Relaxed structures from a DFT study of a vacancy of S next to a vacancy of S in ZnS (F-43m)

They can include metastable forms and reference structures, such as a clean host or a free molecule. Learned potentials proposed many of the starting structures, and made any amorphous part.

A periodic cell (S126Zn128, charge -2), relaxed in HSE06:
254
Lattice="-10.8506 10.8506 10.8506 10.8506 -10.8506 10.8506 10.8506 10.8506 -10.8506" pbc="T T T"
Zn 8.157 10.841 -8.146
S 6.795 9.481 -6.796
S 6.741 14.909 -6.732
Zn 8.175 8.134 -5.457
Zn 5.426 5.434 -5.427
Zn 10.853 10.842 -5.44
Zn 5.451 10.854 -5.434
Zn 8.111 13.542 -5.409
Zn 5.217 15.962 -5.177
S 4.069 4.081 -4.066
S 6.799 6.79 -4.083
S 12.21 6.79 -4.082
S 9.484 9.508 -4.07
S 6.713 12.247 -4.066
Zn 5.088 13.89 -3.057
Zn 5.426 2.718 -2.696
Zn 8.149 5.433 -2.718
Zn 13.563 5.426 -2.728
Zn 5.426 8.146 -2.724
Zn 10.85 8.148 -2.723
Zn 8.089 10.897 -2.74
Zn 3.028 16.16 -2.421
S 4.057 12.303 -1.454
S 6.728 14.838 -1.495
S 9.498 1.37 -1.358
S 12.211 4.073 -1.361
S 4.07 6.787 -1.35
S 9.503 6.788 -1.352
S 14.917 6.778 -1.36
S 6.775 9.505 -1.363
S 9.487 12.199 -1.363
S 4.072 1.371 -1.348
S 6.802 4.082 -1.346
Zn 4.835 16.04 -0.766
Zn 5.394 10.929 -0.084
Zn 8.076 13.583 -0.064
Zn 5.457 0.012 0.026
Zn 10.841 0.011 0.012
Zn 16.277 0.004 -0.003
Zn 2.715 2.717 -0.002
Zn 8.174 2.734 0.025
Zn 13.568 2.718 0.006
Zn 5.439 5.435 0.009
Zn 10.866 5.432 0.012
Zn 16.265 5.416 0.008
Zn 2.703 8.148 0.007
Zn 8.138 8.154 -0.002
Zn 10.844 10.851 -0.003
Zn 2.653 13.54 -0.015
Zn 0.039 16.301 0.016
S 1.5 17.701 1.19
S 17.642 1.352 1.35
S 4.078 9.523 1.327
S 6.769 12.208 1.332
S 4.047 14.931 1.257
S -1.337 20.344 1.342
S 9.488 -1.352 1.352
S 4.093 -1.317 1.369
S 14.914 -1.345 1.357
S 1.352 1.374 1.359
S 6.808 1.397 1.377
S 12.213 1.367 1.368
S 4.067 4.087 1.361
S 9.546 4.075 1.401
S 14.922 4.062 1.368
S 1.331 6.799 1.377
S 6.807 6.784 1.374
S 12.226 6.773 1.379
S 9.506 9.485 1.37
S 1.329 12.17 1.368
S -1.353 14.927 1.361
Zn 5.403 13.612 2.636
Zn 2.723 16.308 2.607
Zn 0.11 18.964 2.599
Zn 10.836 -2.7 2.711
Zn 2.728 0.002 2.696
Zn 8.157 0.012 2.721
Zn 13.573 0.027 2.74
Zn -0.007 2.72 2.716
Zn 5.43 2.731 2.72
Zn 16.29 2.697 2.73
Zn 2.703 5.438 2.717
Zn 8.184 5.437 2.748
Zn 10.869 8.13 2.743
Zn 5.43 8.16 2.696
Zn 2.705 10.838 2.715
Zn 8.127 10.86 2.695
Zn -0.004 13.559 2.714
Zn -2.701 16.284 2.711
Zn 10.933 2.74 2.796
Zn -2.757 5.417 2.77
Zn 13.573 5.416 2.764
Zn -0.057 8.12 2.764
Zn -2.742 10.818 2.751
S 1.362 -1.356 4.05
S 4.076 12.217 4.04
S 1.375 14.937 4.026
S 6.771 14.926 4.034
S -1.305 17.651 4.016
S 6.786 -1.351 4.056
S 12.209 -1.35 4.071
S -1.358 1.358 4.07
S 4.066 1.379 4.074
S 9.518 1.374 4.085
S 14.938 1.366 4.09
S 1.345 4.087 4.077
S 6.789 4.088 4.078
S -1.436 6.79 4.142
S 4.071 6.798 4.065
S 9.563 6.755 4.131
S -4.103 9.466 4.114
S 1.338 9.484 4.08
S 6.799 9.488 4.073
S 12.232 9.457 4.115
S -1.371 12.198 4.076
S 9.494 12.199 4.063
S -4.068 14.928 4.067
S 12.333 4.038 4.185
S 14.932 6.681 4.18
Zn 2.727 -2.719 5.389
Zn 8.153 -2.692 5.403
Zn 13.564 -2.706 5.426
Zn 5.428 -0.001 5.404
Zn 10.924 0.068 5.445
Zn 2.706 2.723 5.429
Zn 8.148 2.724 5.431
Zn -0.033 5.426 5.442
Zn 5.426 5.439 5.43
Zn 2.702 8.135 5.434
Zn 8.172 8.131 5.437
Zn -0.049 10.814 5.442
Zn 5.428 10.862 5.406
Zn -2.721 13.563 5.432
Zn 2.706 13.566 5.393
Zn 0.017 16.281 5.39
Zn 10.976 5.409 5.52
Zn 13.596 8.089 5.516
Zn -5.455 10.824 5.48
Zn -2.916 8.031 5.572
Zn 13.993 2.948 5.658
S 6.781 -4.059 6.76
S 12.194 -4.07 6.771
S 4.065 -1.354 6.77
S 14.919 -1.356 6.776
S 9.52 -1.33 6.765
S 1.349 1.36 6.781
S 6.779 1.356 6.778
S 12.309 1.452 6.75
S -1.385 4.08 6.788
S 4.069 4.077 6.79
S 9.501 4.068 6.787
S 1.344 6.785 6.791
S 6.789 6.785 6.788
S -6.786 9.485 6.837
S -1.423 9.453 6.787
S 4.069 9.503 6.774
S 9.541 9.462 6.801
S -4.073 12.217 6.791
S 1.341 12.201 6.76
S 6.795 12.202 6.773
S -1.345 14.933 6.765
S 4.068 14.917 6.765
S -4.353 6.726 6.94
S 12.383 6.662 6.944
Zn 10.841 -8.121 8.131
Zn 8.126 -5.415 8.125
Zn 13.555 -5.416 8.14
Zn 5.418 -2.717 8.123
Zn 10.845 -2.704 8.132
Zn 2.71 0 8.132
Zn 8.128 -0.017 8.131
Zn 13.558 0.036 8.128
Zn -0.027 2.724 8.132
Zn 5.426 2.707 8.142
Zn 10.85 2.675 8.124
Zn -2.805 5.449 8.133
Zn 2.701 5.429 8.146
Zn 8.157 5.424 8.147
Zn 5.427 8.145 8.135
Zn 8.168 10.84 8.129
Zn 2.7 10.856 8.129
Zn 0.001 13.566 8.129
Zn 5.428 13.562 8.123
Zn -0.04 8.133 8.151
Zn 10.951 8.099 8.166
Zn -2.742 10.833 8.165
Zn -5.875 8.058 8.647
S 9.498 -9.484 9.492
S 6.777 -6.778 9.488
S 12.194 -6.765 9.502
S 9.481 -4.062 9.493
S 1.362 -1.361 9.499
S 6.767 -1.369 9.496
S 12.206 -1.352 9.486
S 4.069 1.345 9.505
S 9.477 1.326 9.492
S 12.117 4.016 9.512
S 1.349 4.065 9.498
S 6.785 4.063 9.499
S -1.394 6.781 9.489
S 4.067 6.79 9.496
S 9.504 6.784 9.494
S -9.464 9.508 9.5
S -4.081 9.507 9.512
S 1.343 9.503 9.488
S 6.786 9.502 9.487
S 4.066 12.21 9.485
Zn -7.662 8.119 10.456
Zn 8.14 -8.132 10.85
Zn -0.04 5.428 10.834
Zn 5.427 5.425 10.849
Zn 8.154 8.143 10.838
Zn -10.822 10.841 10.833
Zn 10.832 -5.416 10.865
Zn 2.718 -2.718 10.864
Zn 8.111 -2.728 10.867
Zn 5.417 -0.021 10.877
Zn 10.829 -0.025 10.857
Zn 2.702 2.705 10.856
Zn 8.151 2.707 10.858
Zn -2.788 8.118 10.882
Zn 2.7 8.149 10.851
S -4.182 6.725 12.082
S 9.47 -6.765 12.229
S 6.758 -4.082 12.23
S 4.073 -1.389 12.248
S 9.466 -1.376 12.226
S 1.355 1.343 12.22
S 6.781 1.345 12.22
S -1.398 4.065 12.177
S 4.067 4.067 12.206
S 1.34 6.785 12.195
S 6.785 6.785 12.198
Zn -0.032 2.724 13.537
Zn 2.7 5.433 13.55
Zn -2.806 5.485 13.458
Zn -5.384 8.115 13.481
Zn 2.71 -0.019 13.595
Zn 5.422 2.708 13.571
Zn 5.425 8.141 13.553
Zn 5.394 -2.781 13.65
S 4.069 1.356 14.934
S 1.341 4.074 14.901
S -6.778 6.785 14.883
S -1.385 6.776 14.883
S 4.065 6.783 14.911
Zn -2.726 2.725 16.244
Zn -5.434 5.433 16.237
Zn -0.025 5.438 16.247
Zn 0.01 -0.008 16.281
Zn 2.707 2.728 16.268
S 1.346 1.386 17.623
S -1.371 4.079 17.617
Zn 2.698 0.009 18.978

A periodic cell (S126Zn128, charge +2), relaxed in DD-r2SCAN (18.4% exact exchange):
254
Lattice="-10.7866 10.7866 10.7866 10.7866 -10.7866 10.7866 10.7866 10.7866 -10.7866" pbc="T T T"
S 9.435 6.748 -6.736
S 6.735 9.438 -6.732
S 9.438 12.11 -6.74
S 6.728 14.811 -6.713
Zn 10.781 5.402 -5.388
Zn 8.083 8.085 -5.384
Zn 13.478 8.087 -5.401
Zn 5.38 10.766 -5.375
Zn 10.797 10.764 -5.378
Zn 8.098 13.42 -5.391
S 14.838 4.054 -4.039
S 6.729 6.742 -4.037
S 12.134 6.749 -4.043
S 9.435 9.436 -4.037
S 6.735 12.127 -4.036
S 4.047 14.831 -4.042
Zn 10.785 2.716 -2.691
Zn 2.701 5.395 -2.701
Zn 8.083 5.393 -2.697
Zn 13.474 5.394 -2.706
Zn 5.376 8.085 -2.683
Zn 10.785 8.088 -2.69
Zn 8.082 10.768 -2.686
Zn 5.386 13.476 -2.688
S 4.046 1.359 -1.35
S 9.447 1.373 -1.324
S 14.834 1.35 -1.347
S 1.338 4.068 -1.337
S 6.727 4.053 -1.344
S 12.14 4.055 -1.342
S 9.435 6.74 -1.35
S 4.008 6.753 -1.326
S 6.729 9.432 -1.34
S 4.036 12.131 -1.344
S 9.426 12.117 -1.33
S 6.737 14.826 -1.342
S 4.039 17.518 -1.341
Zn 18.884 2.64 -0.055
Zn 5.39 0.014 0.005
Zn 10.789 0.007 0.015
Zn 2.698 2.712 -0.004
Zn 8.079 2.719 0.013
Zn 13.476 2.692 -0.005
Zn 5.375 5.402 0.004
Zn 10.782 5.4 0.001
Zn 16.121 5.364 -0.049
Zn 0.036 5.453 0.004
Zn 2.657 8.085 0.026
Zn 8.087 8.085 0.001
Zn 5.383 10.78 0.007
Zn 10.787 10.774 0.016
Zn 2.697 13.49 -0.005
Zn 8.083 13.475 0.018
Zn 5.389 16.176 0.014
Zn 2.691 18.879 0.003
Zn 0.013 21.557 -0.012
Zn -0.04 10.808 0.071
S 1.353 1.346 1.339
S 17.534 1.351 1.348
S -1.308 4.013 1.311
S 6.733 6.743 1.348
S 12.138 6.748 1.349
S -1.346 14.837 1.345
S 1.345 17.532 1.347
S 9.438 -1.34 1.356
S 14.838 -1.344 1.353
S 6.721 1.374 1.352
S 12.139 1.355 1.356
S 14.836 4.043 1.358
S 3.976 4.108 1.363
S 9.438 4.057 1.354
S 1.145 6.924 1.419
S 4.021 9.441 1.356
S 9.436 9.43 1.353
S 1.349 12.144 1.367
S 6.732 12.127 1.353
S 4.038 14.829 1.353
Zn -0.146 8.955 2.088
Zn -2.321 10.634 2.499
Zn 5.391 -2.694 2.695
Zn 16.182 -2.7 2.698
Zn 2.698 -0.01 2.689
Zn 8.08 0.02 2.692
Zn 13.477 -0.009 2.695
Zn 18.868 -0.028 2.689
Zn -0.003 2.637 2.705
Zn 16.14 2.642 2.699
Zn 5.363 2.741 2.682
Zn 10.784 2.706 2.696
Zn 8.086 5.403 2.698
Zn 13.467 5.394 2.694
Zn 2.618 5.528 2.663
Zn 5.398 8.105 2.686
Zn 10.782 8.088 2.705
Zn 2.703 10.795 2.729
Zn 8.088 10.781 2.698
Zn 0.013 13.52 2.706
Zn 5.389 13.481 2.698
Zn -2.689 16.188 2.695
Zn 2.696 16.19 2.695
Zn -0.006 18.875 2.695
S -3.917 9.449 3.938
S 4.046 -4.04 4.043
S 12.134 -1.353 4.043
S 1.347 -1.347 4.04
S 6.743 -1.344 4.036
S 4.05 1.349 4.027
S 9.434 1.36 4.04
S 1.349 4.048 4.009
S 6.728 4.056 4.041
S 4.028 6.76 4.03
S 1.251 9.433 3.985
S 6.737 9.438 4.048
S -1.327 12.131 4.016
S 9.442 12.128 4.04
S -4.032 14.826 4.036
S 6.74 14.828 4.043
S 14.818 1.333 4.065
S 12.138 4.048 4.05
S 9.439 6.738 4.051
S 4.041 12.14 4.059
S 1.356 14.849 4.056
Zn 2.671 8.117 5.323
Zn 8.091 -2.699 5.37
Zn 13.487 -2.701 5.386
Zn 5.403 0.005 5.381
Zn 10.787 0.01 5.372
Zn 2.731 2.671 5.384
Zn 8.085 2.709 5.385
Zn 13.47 2.695 5.403
Zn 5.385 5.404 5.384
Zn 10.782 5.39 5.402
Zn 16.135 5.407 5.395
Zn 8.088 8.087 5.39
Zn 0.036 10.844 5.373
Zn 5.39 10.783 5.396
Zn -2.688 13.48 5.374
Zn 2.699 13.497 5.401
Zn 8.087 13.47 5.379
Zn -5.386 16.175 5.388
Zn 5.39 16.178 5.381
Zn 0.327 5.059 5.735
Zn -3 8.425 5.719
S 6.743 -4.043 6.731
S 12.135 -4.044 6.74
S 4.038 -1.333 6.727
S 9.435 -1.343 6.719
S 12.124 1.344 6.748
S 1.351 1.358 6.74
S 6.741 1.355 6.739
S 4.037 4.051 6.738
S 6.732 6.741 6.737
S 12.141 6.743 6.74
S -6.693 9.444 6.707
S 4.01 9.432 6.718
S 9.443 9.434 6.732
S -4.027 12.127 6.732
S 6.74 12.132 6.74
S -6.738 14.831 6.74
S -1.353 14.828 6.737
S 14.807 -1.352 6.764
S -1.377 4.02 6.771
S 9.436 4.035 6.752
S -4.046 6.723 6.758
S 1.358 6.774 6.758
S -1.308 9.472 6.769
S 1.354 12.15 6.757
Zn 8.084 -5.431 8.032
Zn 5.37 -2.696 8.044
Zn 10.802 -2.661 8.05
Zn 2.703 0.004 8.099
Zn 8.11 0.013 8.057
Zn 13.458 0.002 8.111
Zn 0.006 2.649 8.144
Zn 5.398 2.702 8.092
Zn 10.783 2.686 8.103
Zn 2.736 5.399 8.13
Zn 8.088 5.396 8.087
Zn 13.472 5.39 8.092
Zn -5.426 8.099 8.132
Zn -0.008 8.089 8.149
Zn 5.383 8.096 8.072
Zn 10.788 8.092 8.086
Zn -8.066 10.79 8.073
Zn -2.688 10.833 8.138
Zn 2.699 10.789 8.092
Zn 8.088 10.772 8.072
Zn -5.389 13.486 8.085
Zn 5.389 13.475 8.08
Zn -2.688 5.399 8.155
S 6.75 -6.741 9.438
S 9.457 -4.06 9.388
S 4.043 -4.03 9.428
S 1.352 -1.343 9.439
S 6.732 -1.33 9.415
S 4.064 1.344 9.447
S 1.356 4.044 9.44
S 6.747 4.039 9.442
S 12.128 4.042 9.44
S 9.438 6.746 9.43
S -9.419 9.439 9.419
S -4.04 9.444 9.44
S 6.734 9.439 9.426
S 12.076 -1.334 9.484
S 9.431 1.317 9.47
S -1.345 6.741 9.47
S 4.06 6.75 9.454
S 1.353 9.443 9.45
Zn 7.882 -2.923 10.511
Zn 2.689 -2.69 10.789
Zn 5.409 0.021 10.816
Zn 2.714 2.693 10.796
Zn 8.086 2.7 10.796
Zn 0.015 5.381 10.814
Zn 5.408 5.389 10.798
Zn 10.782 5.403 10.783
Zn -2.705 8.102 10.813
Zn 2.702 8.091 10.802
Zn 8.086 8.09 10.774
Zn 5.392 10.78 10.78
S 6.737 -4.033 12.139
S 4.059 -1.349 12.135
S 1.354 1.347 12.132
S -1.347 4.037 12.139
S 4.093 4.006 12.141
S -4.047 6.739 12.139
S 1.367 6.729 12.144
S 6.748 6.747 12.136
S -6.739 9.438 12.128
S 9.439 9.437 12.123
S 6.872 1.239 12.155
Zn 7.779 -5.769 13.145
Zn 5.368 -2.665 13.519
Zn 2.693 0 13.481
Zn 5.478 2.641 13.466
Zn 0.005 2.691 13.487
Zn -2.697 5.387 13.484
Zn 2.73 5.368 13.48
Zn 0.005 8.084 13.48
S 4.046 -4.035 14.827
S 1.354 -1.346 14.831
S 4.072 1.34 14.806
S 1.364 4.036 14.825
S -1.344 6.735 14.825
S 4.051 6.737 14.831
Zn 5.434 0.022 16.128
Zn 2.688 -2.683 16.189
Zn 0.002 0.003 16.18
Zn 2.717 2.693 16.169
Zn 0.013 5.391 16.164
S 1.367 1.349 17.52
S -1.335 4.03 17.508
Zn 0.018 2.699 18.868
S -1.329 1.329 20.199

A periodic cell (S126Zn128), relaxed in DD-r2SCAN (18.4% exact exchange):
254
Lattice="-10.7866 10.7866 10.7866 10.7866 -10.7866 10.7866 10.7866 10.7866 -10.7866" pbc="T T T"
S 9.469 9.453 -9.438
Zn 8.097 10.799 -8.083
S 6.765 9.413 -6.761
S 12.12 9.419 -6.755
S 6.74 14.83 -6.74
Zn 8.118 8.005 -5.467
Zn 13.479 8.084 -5.4
Zn 5.406 10.765 -5.404
Zn 10.789 10.773 -5.393
Zn 8.085 13.483 -5.386
Zn 5.389 16.181 -5.391
S 6.752 6.735 -4.057
S 12.123 6.731 -4.062
S 9.428 9.399 -4.082
S 4.045 9.442 -4.045
S 6.734 12.127 -4.045
Zn 5.385 2.694 -2.693
Zn 10.781 2.7 -2.702
Zn 2.706 5.398 -2.706
Zn 8.095 5.387 -2.7
Zn 13.478 5.391 -2.709
Zn 5.401 8.088 -2.707
Zn 10.787 8.087 -2.707
Zn 2.692 10.794 -2.69
Zn 8.09 10.762 -2.718
Zn 5.38 13.476 -2.686
S 17.514 4.043 -1.365
S 1.354 4.05 -1.353
S 9.432 12.122 -1.36
S 4.031 17.531 -1.35
S 9.442 1.345 -1.345
S 6.738 4.046 -1.346
S 12.137 4.041 -1.348
S 9.434 6.747 -1.347
S 4.043 6.752 -1.349
S 1.336 9.455 -1.337
S 6.723 9.452 -1.347
S 3.991 12.177 -1.327
S 6.738 14.828 -1.346
Zn 2.699 2.701 0
Zn 8.089 2.695 -0.001
Zn 13.487 2.69 -0.003
Zn 0.002 5.397 -0.003
Zn 5.391 5.4 -0.002
Zn 10.789 5.397 -0.004
Zn 2.691 8.103 0.003
Zn 8.079 8.1 -0.005
Zn 5.36 10.811 -0.003
Zn 8.088 13.477 -0.002
Zn 2.603 13.554 0.007
Zn 5.384 16.186 -0.006
Zn 2.683 18.888 0.01
S 1.246 17.505 1.234
S 17.532 1.346 1.344
S -1.346 4.046 1.349
S 9.44 4.045 1.348
S 14.834 4.042 1.345
S 12.14 6.747 1.344
S 9.434 9.444 1.345
S 4.024 14.845 1.335
S 9.44 -1.351 1.351
S 4.041 -1.349 1.354
S 6.74 1.347 1.35
S 12.154 1.33 1.351
S 1.353 1.354 1.355
S 4.047 4.049 1.352
S 1.351 6.742 1.352
S 6.728 6.758 1.351
S -1.352 9.444 1.352
S 4.004 9.48 1.359
S 6.733 12.137 1.35
S 1.225 12.252 1.367
Zn -0.38 13.695 2.485
Zn -2.414 15.732 2.469
Zn 2.603 16.173 2.626
Zn 5.38 -2.707 2.705
Zn 10.787 -2.698 2.704
Zn 2.694 -0.004 2.707
Zn 8.085 -0.007 2.697
Zn 13.511 -0.03 2.693
Zn 0.008 2.705 2.706
Zn 5.392 2.695 2.698
Zn 10.795 2.688 2.689
Zn 16.178 2.695 2.698
Zn -2.698 5.395 2.698
Zn 2.7 5.396 2.703
Zn 8.085 5.4 2.686
Zn 13.486 5.393 2.693
Zn -0.006 8.095 2.694
Zn 5.371 8.118 2.691
Zn 10.785 8.093 2.688
Zn -2.714 10.782 2.715
Zn 8.085 10.79 2.699
Zn 2.615 10.867 2.671
Zn 5.374 13.497 2.683
Zn 0.003 18.823 2.686
S 1.225 14.813 3.928
S -1.371 17.406 3.927
S 12.141 -1.35 4.05
S 9.444 1.342 4.042
S 14.837 1.336 4.046
S 6.745 4.049 4.047
S 12.139 4.039 4.04
S -1.345 6.739 4.048
S 9.436 6.744 4.038
S 12.127 9.433 4.049
S 1.342 9.453 4.036
S -1.368 12.156 4.024
S 4.02 12.15 4.03
S -4.007 14.817 4.012
S 6.733 14.83 4.043
S 3.991 17.507 4.004
S 9.432 -4.033 4.058
S 6.734 -1.348 4.053
S 4.051 1.348 4.057
S -1.343 1.352 4.051
S 1.367 4.043 4.064
S 4.053 6.747 4.057
S 14.82 6.741 4.053
S -4.054 9.425 4.055
S 6.738 9.439 4.055
S 9.441 12.108 4.073
Zn 2.615 13.509 5.313
Zn 10.788 -5.387 5.393
Zn 8.09 -2.675 5.418
Zn 13.503 -2.703 5.382
Zn 5.406 0.011 5.415
Zn 10.79 0 5.408
Zn 2.725 2.701 5.423
Zn 8.097 2.69 5.381
Zn 13.481 2.687 5.398
Zn 0.004 5.393 5.398
Zn 5.397 5.391 5.401
Zn 10.814 5.416 5.379
Zn -2.695 8.087 5.4
Zn 2.689 8.103 5.387
Zn 8.107 8.1 5.393
Zn 13.466 8.089 5.41
Zn 10.783 10.742 5.439
Zn -5.399 10.78 5.4
Zn -0.013 10.813 5.367
Zn 5.374 10.801 5.38
Zn -2.714 13.465 5.398
Zn 8.085 13.482 5.39
Zn -5.354 16.162 5.364
Zn -0.009 16.175 5.359
Zn 5.36 16.184 5.369
S 9.434 -6.738 6.737
S 6.723 -4.046 6.729
S 12.139 -4.036 6.738
S 4.045 -1.348 6.739
S 1.354 1.344 6.743
S -1.347 4.043 6.745
S 9.469 4.045 6.727
S 14.827 4.04 6.743
S -4.046 6.738 6.747
S 1.359 6.741 6.746
S -6.748 9.433 6.747
S -1.342 9.445 6.735
S 4.051 9.436 6.745
S 1.342 12.144 6.727
S 6.738 12.125 6.741
S -6.73 14.835 6.729
S -1.352 14.828 6.736
S 4.004 14.821 6.7
S 9.428 -1.311 6.781
S 6.765 1.368 6.767
S 12.12 1.362 6.762
S 4.095 4.04 6.79
S 6.771 6.742 6.773
S 12.109 6.756 6.762
S 9.452 9.362 6.818
S -4.054 12.125 6.756
Zn 8.025 5.263 8.003
Zn 10.785 -8.081 8.087
Zn 8.079 -5.388 8.08
Zn 5.401 -2.686 8.093
Zn 10.787 -2.686 8.093
Zn 2.716 0.011 8.097
Zn 0 2.69 8.092
Zn 10.79 2.708 8.144
Zn -2.699 5.389 8.094
Zn 2.702 5.387 8.097
Zn 13.469 5.383 8.079
Zn -5.4 8.085 8.095
Zn 0 8.092 8.088
Zn 5.379 8.08 8.1
Zn -2.695 10.781 8.094
Zn 2.689 10.794 8.077
Zn 8.107 10.787 8.081
Zn 5.371 13.489 8.063
Zn 8.118 0.074 8.175
Zn 5.481 2.72 8.173
Zn 10.64 7.911 8.27
S 9.436 -9.431 9.437
S 4.043 -4.044 9.428
S 9.434 -4.046 9.433
S 1.353 -1.345 9.429
S 6.752 -1.336 9.446
S 1.35 4.041 9.442
S -1.346 6.74 9.441
S -4.046 9.434 9.442
S 1.359 9.434 9.439
S 6.772 9.407 9.439
S 12.109 9.419 9.424
S -6.753 12.128 9.439
S 4.053 12.123 9.433
S 4.072 1.366 9.451
S 12.032 4.16 9.462
S 4.062 6.726 9.454
S 9.416 1.466 9.56
S 6.9 4.043 9.572
Zn 10.718 6.115 10.066
Zn 8.085 -8.079 10.78
Zn 5.391 -5.391 10.78
Zn 2.706 -2.687 10.783
Zn 8.094 -2.693 10.793
Zn 0.001 0.001 10.781
Zn 5.432 0.029 10.804
Zn 10.777 0.034 10.792
Zn 2.706 2.703 10.798
Zn -0.003 5.387 10.793
Zn 5.432 5.392 10.788
Zn -2.699 8.086 10.791
Zn 2.702 8.084 10.794
Zn -10.759 10.801 10.764
Zn -5.398 10.784 10.786
Zn 0.004 10.782 10.787
Zn 5.397 10.779 10.789
Zn 8.026 8.176 10.916
Zn 8.373 2.925 11.234
S 6.738 -4.047 12.134
S 4.057 -1.335 12.132
S 1.348 1.348 12.135
S 6.779 1.381 12.15
S -1.35 4.035 12.145
S 4.069 4.045 12.135
S 6.901 6.608 12.137
S -4.049 6.74 12.139
S 1.35 6.738 12.14
S 4.096 9.39 12.141
Zn 5.385 -2.7 13.486
Zn 2.693 -0.005 13.486
Zn -0.004 2.68 13.5
Zn 5.403 2.676 13.504
Zn -2.698 5.395 13.49
Zn 2.706 5.382 13.478
Zn 5.481 8.007 13.46
S 4.036 1.341 14.84
S 1.348 4.045 14.832
S 4.072 6.73 14.814
Zn 2.693 2.694 16.185
S 1.34 1.345 17.534
Zn 2.679 -0.016 18.878
